Relaxed point defects in BiOS (I4/mmm)

Each is one defect in a periodic cell, named by the atoms that it adds and removes. Nearby atoms may have rearranged, and its site needn't be the most stable one. Unless it was free, the lattice is the bulk crystal's, which may come from another functional.

One S vacancy (Bi18O18S17), loosely relaxed in r2SCAN+rVV10:
53
Lattice="-5.8726 -5.8726 -7.2889 -5.8726 5.8726 -7.2889 5.8726 -5.8726 -7.2889" pbc="T T T"
Bi -5.872 -5.871 -19.46
O -3.929 -5.878 -18.187
O -5.866 -3.926 -18.219
Bi -3.855 -7.887 -16.97
Bi -3.858 -3.866 -16.976
S -1.947 -9.793 -15.615
S -1.971 -5.87 -15.568
S -5.87 -1.959 -15.574
S -1.948 -1.95 -15.617
S -1.987 -1.994 -13.556
S -1.952 -5.876 -13.507
S -5.87 -1.952 -13.513
Bi -3.99 -7.749 -12.268
Bi -3.992 -4.002 -12.269
Bi -0.001 -7.844 -12.197
Bi 0.003 -3.909 -12.197
Bi -7.841 0 -12.195
Bi -3.897 0 -12.196
O -1.948 -7.842 -10.904
O 1.954 -7.84 -10.904
O -3.904 -5.876 -10.933
O 0.003 -5.876 -10.941
O -5.867 -3.906 -10.908
O -1.95 -3.908 -10.905
O 1.954 -3.904 -10.909
O -7.84 -1.96 -10.934
O -3.901 -1.958 -10.934
O 0 -1.95 -10.932
O -5.869 -0.003 -10.92
O -1.937 -0.001 -10.898
O -7.839 1.956 -10.934
O -3.902 1.956 -10.931
Bi -1.954 -5.873 -9.668
Bi 1.962 -5.872 -9.667
Bi -5.871 -1.959 -9.663
Bi -2.006 -2.015 -9.685
Bi -5.871 1.952 -9.665
Bi -2.008 2.007 -9.691
S -3.919 -3.921 -8.327
S 0.001 -3.913 -8.286
S -3.898 0.004 -8.279
S -3.921 3.919 -8.328
S 0.002 -0.003 -6.412
S -3.879 -3.89 -6.265
S 3.884 -3.887 -6.264
S -3.878 3.876 -6.267
S 0.001 -3.928 -6.224
S -3.914 -0.002 -6.218
Bi -1.873 -1.875 -4.98
Bi -1.872 1.869 -4.977
O 0.003 -1.969 -3.617
O -1.965 -0.003 -3.646
Bi 0 0.001 -2.368

One interstitial S atom (Bi18O18S19), loosely relaxed in r2SCAN+rVV10:
55
Lattice="-5.8726 -5.8726 -7.2889 -5.8726 5.8726 -7.2889 5.8726 -5.8726 -7.2889" pbc="T T T"
Bi -5.857 -5.864 -19.517
O -5.867 -3.849 -18.329
O -3.913 -5.856 -18.224
Bi -7.813 -3.883 -17.032
Bi -3.904 -3.846 -16.974
S -5.742 -5.86 -16.112
S -2.042 -5.858 -15.609
S -5.903 -1.994 -15.609
S -1.974 -1.941 -15.607
S -1.974 -1.947 -13.55
S -2.044 -5.862 -13.548
S -5.903 -2.001 -13.547
S -5.74 -5.858 -13.045
Bi 0.004 -7.8 -12.251
Bi -0.001 -3.917 -12.242
Bi -3.903 -3.849 -12.18
Bi -7.838 0.014 -12.197
Bi -3.927 0.011 -12.221
Bi -7.814 -3.881 -12.125
O -0.021 -5.862 -10.955
O 0.006 -1.994 -11.042
O -1.992 0.013 -11.024
O -1.958 -7.813 -10.927
O 1.944 -7.784 -10.936
O -3.913 -5.859 -10.932
O -1.959 -3.908 -10.925
O 1.943 -3.937 -10.934
O -7.833 -1.94 -10.942
O -3.93 -1.91 -10.933
O -5.893 0.011 -10.915
O -3.93 1.935 -10.935
O -7.83 1.966 -10.943
O -5.866 -3.85 -10.829
Bi -1.964 -5.858 -9.671
Bi 1.946 -5.86 -9.651
Bi -1.938 -1.968 -9.747
Bi 1.967 -1.999 -9.687
Bi -5.857 -5.863 -9.638
Bi -5.871 -1.928 -9.62
Bi -5.872 1.955 -9.624
S -3.902 -3.868 -8.321
S 3.897 -3.9 -8.318
S -0.031 -3.847 -8.321
S -3.988 0.012 -8.315
S -3.901 3.899 -8.321
S -1.165 0.016 -7.29
S -3.9 -3.872 -6.259
S -0.032 -3.852 -6.259
S 3.899 -3.906 -6.262
S -3.985 0.01 -6.267
S -3.902 3.896 -6.259
Bi 1.969 -2.001 -4.896
Bi -1.94 -1.965 -4.833
O -1.99 0.014 -3.557
O 0.007 -1.995 -3.539

One interstitial Bi atom (Bi19O18S18, charge -2, atomic moments summing to 0.7 μB), loosely relaxed in r2SCAN+rVV10:
55
Lattice="-5.8726 -5.8726 -7.2889 -5.8726 5.8726 -7.2889 5.8726 -5.8726 -7.2889" pbc="T T T"
Bi -5.813 -5.822 -19.646
O -3.913 -5.876 -18.227
O -5.86 -3.941 -18.232
Bi -3.893 -7.829 -17.019
Bi -3.97 -3.993 -16.884
S -1.868 -1.984 -16.135
S -1.896 -9.796 -15.678
S -1.868 -5.876 -15.681
S -5.889 -1.965 -15.679
S -1.895 -9.798 -13.627
S -1.866 -5.88 -13.629
S -5.888 -1.969 -13.63
S -1.867 -1.988 -13.175
Bi -3.971 -3.994 -12.428
Bi -3.987 0.068 -12.414
Bi -3.893 -7.831 -12.291
Bi 0.038 -3.961 -12.347
Bi -7.856 0.006 -12.263
Bi 0.058 -7.825 -12.168
O -4.092 -2.005 -11.292
O -1.884 0.184 -11.192
O -3.914 -5.877 -11.083
O -1.946 -4.118 -11.144
O -5.857 -3.941 -11.076
O 0.214 -1.955 -11.099
O -5.892 0.005 -11.121
O -3.904 1.965 -11.119
O -2.001 -7.828 -10.969
O -7.872 -1.954 -11.049
O -0.018 -5.868 -10.898
O 1.969 -3.906 -10.901
O -7.818 1.757 -10.877
O 1.781 -7.881 -10.729
Bi -1.983 -1.952 -10.478
Bi -1.984 -5.866 -9.756
Bi -5.812 -1.952 -9.85
Bi -1.987 1.923 -9.786
Bi -5.81 -5.819 -9.664
Bi -5.836 1.911 -9.671
Bi 1.885 -5.802 -9.604
S -3.879 -0.114 -8.915
S -3.884 -3.788 -8.676
S -0.028 -3.907 -8.398
S -0.071 -0.035 -8.398
S -3.922 3.873 -8.391
Bi -2.6 -1.695 -7.362
S -0.034 -3.906 -6.335
S -0.06 -0.033 -6.331
S -3.92 3.867 -6.339
S -3.887 -3.783 -6.058
S -3.878 -0.106 -5.807
Bi -1.985 1.925 -4.945
Bi -1.982 -1.95 -4.256
O 0.215 -1.958 -3.632
O -1.883 0.187 -3.536

One Bi vacancy (Bi17O18S18, charge +1), loosely relaxed in r2SCAN+rVV10:
53
Lattice="-5.8726 -5.8726 -7.2889 -5.8726 5.8726 -7.2889 5.8726 -5.8726 -7.2889" pbc="T T T"
O -3.691 -5.84 -18.081
Bi -3.928 -7.768 -16.998
Bi -3.748 -3.95 -16.918
Bi -7.955 -3.756 -16.751
S -5.868 -5.856 -15.611
S -2.016 -5.798 -15.563
S -2.018 -1.986 -15.6
S -5.899 -1.949 -15.642
S -9.808 -1.841 -15.55
S -1.85 -9.857 -13.572
S -5.867 -1.973 -13.592
S -1.882 -5.83 -13.523
S -9.725 -1.934 -13.521
S -1.959 -1.885 -13.549
Bi 0.039 -7.654 -12.337
Bi -3.873 0.042 -12.26
Bi -3.857 -7.85 -12.197
Bi -7.799 -3.888 -12.227
Bi -3.868 -3.849 -12.209
Bi 0.027 -3.733 -12.21
Bi -7.897 0.006 -12.201
O 1.877 -7.882 -10.987
O -0.01 -5.793 -11.03
O 2.038 -3.91 -10.975
O -7.772 -1.987 -11.034
O -3.922 -1.917 -10.972
O -1.029 0.993 -11.019
O -1.853 -7.857 -10.851
O -3.868 -5.894 -10.935
O -5.843 -3.924 -10.938
O -1.975 -3.874 -10.925
O -2.034 -0.084 -10.905
O -5.893 0.04 -10.919
O -7.79 2.041 -10.935
O -3.881 1.983 -10.897
O 0.043 -2.091 -10.788
Bi -5.864 -5.874 -9.697
Bi -1.924 -5.828 -9.696
Bi 1.981 -5.842 -9.733
Bi -5.835 -1.942 -9.739
Bi -5.848 1.967 -9.69
Bi -1.83 -1.988 -9.627
S -3.888 -3.878 -8.289
S 0.026 -3.864 -8.279
S 3.868 -3.944 -8.315
S -3.968 -0.01 -8.297
S -3.934 -3.862 -6.252
S 0.081 -0.095 -6.282
S 0.027 -3.892 -6.23
S -3.963 -0.004 -6.249
Bi -1.944 -1.967 -4.959
O 0.054 -1.943 -3.673
O -1.952 -0.038 -3.664

One Bi vacancy (Bi17O18S18, charge -1), loosely relaxed in r2SCAN+rVV10:
53
Lattice="-5.8726 -5.8726 -7.2889 -5.8726 5.8726 -7.2889 5.8726 -5.8726 -7.2889" pbc="T T T"
O -3.687 -5.843 -18.085
Bi -3.934 -7.771 -16.999
Bi -3.766 -3.959 -16.918
Bi -7.947 -3.741 -16.733
S -5.882 -1.939 -15.653
S -5.894 -5.832 -15.621
S -2.038 -5.826 -15.563
S -2.042 -2.005 -15.615
S -9.884 -1.844 -15.569
S -1.923 -9.806 -13.577
S -5.833 -1.976 -13.589
S -1.971 -1.909 -13.556
S -1.873 -5.846 -13.515
S -9.693 -1.982 -13.526
Bi 0.047 -7.681 -12.335
Bi -3.847 0.053 -12.271
Bi -3.855 -7.857 -12.209
Bi -7.787 -3.891 -12.222
Bi -3.869 -3.856 -12.219
Bi 0.039 -3.738 -12.219
Bi -7.903 0.003 -12.212
O 1.887 -7.875 -10.974
O -0.006 -5.797 -11.031
O 2.025 -3.911 -10.975
O -7.771 -1.986 -11.029
O -3.906 -1.913 -10.981
O -1.018 1.018 -11.007
O -1.856 -7.857 -10.863
O -3.877 -5.873 -10.923
O -5.826 -3.913 -10.929
O -1.968 -3.881 -10.93
O -2.025 -0.067 -10.893
O -5.875 0.039 -10.929
O -7.791 2.029 -10.933
O -3.879 1.974 -10.901
O 0.024 -2.091 -10.808
Bi -5.851 -5.844 -9.655
Bi -1.934 -5.825 -9.697
Bi 1.988 -5.839 -9.724
Bi -5.829 -1.941 -9.748
Bi -5.848 1.974 -9.69
Bi -1.83 -1.989 -9.625
S 3.84 -3.931 -8.356
S -3.921 -3.907 -8.318
S 0.03 -3.855 -8.277
S -3.959 -0.017 -8.293
S 0.084 -0.084 -6.267
S 0.041 -3.897 -6.219
S -3.897 -3.84 -6.25
S -3.955 -0.02 -6.237
Bi -1.928 -1.971 -4.946
O -1.951 -0.027 -3.656
O 0.055 -1.948 -3.623

One Bi vacancy (Bi17O18S18, atomic moments summing to 0.7 μB), loosely relaxed in r2SCAN+rVV10:
53
Lattice="-5.8726 -5.8726 -7.2889 -5.8726 5.8726 -7.2889 5.8726 -5.8726 -7.2889" pbc="T T T"
O -3.687 -5.843 -18.085
Bi -3.935 -7.764 -16.987
Bi -3.75 -3.955 -16.899
Bi -7.953 -3.739 -16.749
S -5.883 -1.937 -15.654
S -5.876 -5.849 -15.613
S -2.019 -5.807 -15.57
S -2.035 -1.993 -15.607
S -9.843 -1.847 -15.558
S -1.867 -9.849 -13.578
S -5.839 -1.971 -13.592
S -1.959 -1.886 -13.551
S -1.884 -5.832 -13.522
S -9.717 -1.952 -13.517
Bi 0.052 -7.644 -12.335
Bi -3.871 0.041 -12.269
Bi -3.865 -7.844 -12.203
Bi -7.799 -3.887 -12.228
Bi -3.863 -3.846 -12.224
Bi 0.032 -3.74 -12.225
Bi -7.895 0.002 -12.222
O 1.884 -7.874 -10.97
O -0.004 -5.793 -11.016
O 2.033 -3.904 -10.969
O -7.771 -1.986 -11.029
O -3.92 -1.916 -10.98
O -1.028 1.002 -11.022
O -1.856 -7.853 -10.859
O -3.88 -5.89 -10.94
O -5.833 -3.916 -10.938
O -1.975 -3.874 -10.926
O -2.033 -0.073 -10.901
O -5.881 0.041 -10.922
O -7.794 2.036 -10.923
O -3.878 1.983 -10.907
O 0.035 -2.087 -10.8
Bi -5.853 -5.868 -9.687
Bi -1.93 -5.83 -9.69
Bi 1.986 -5.845 -9.727
Bi -5.825 -1.935 -9.732
Bi -5.839 1.955 -9.68
Bi -1.83 -1.988 -9.615
S -3.918 -3.889 -8.293
S 0.035 -3.868 -8.284
S 3.862 -3.934 -8.32
S -3.967 -0.01 -8.301
S 0.082 -0.098 -6.275
S -3.944 -3.876 -6.239
S 0.038 -3.901 -6.225
S -3.962 -0.019 -6.245
Bi -1.953 -1.972 -4.957
O 0.055 -1.951 -3.664
O -1.949 -0.035 -3.668
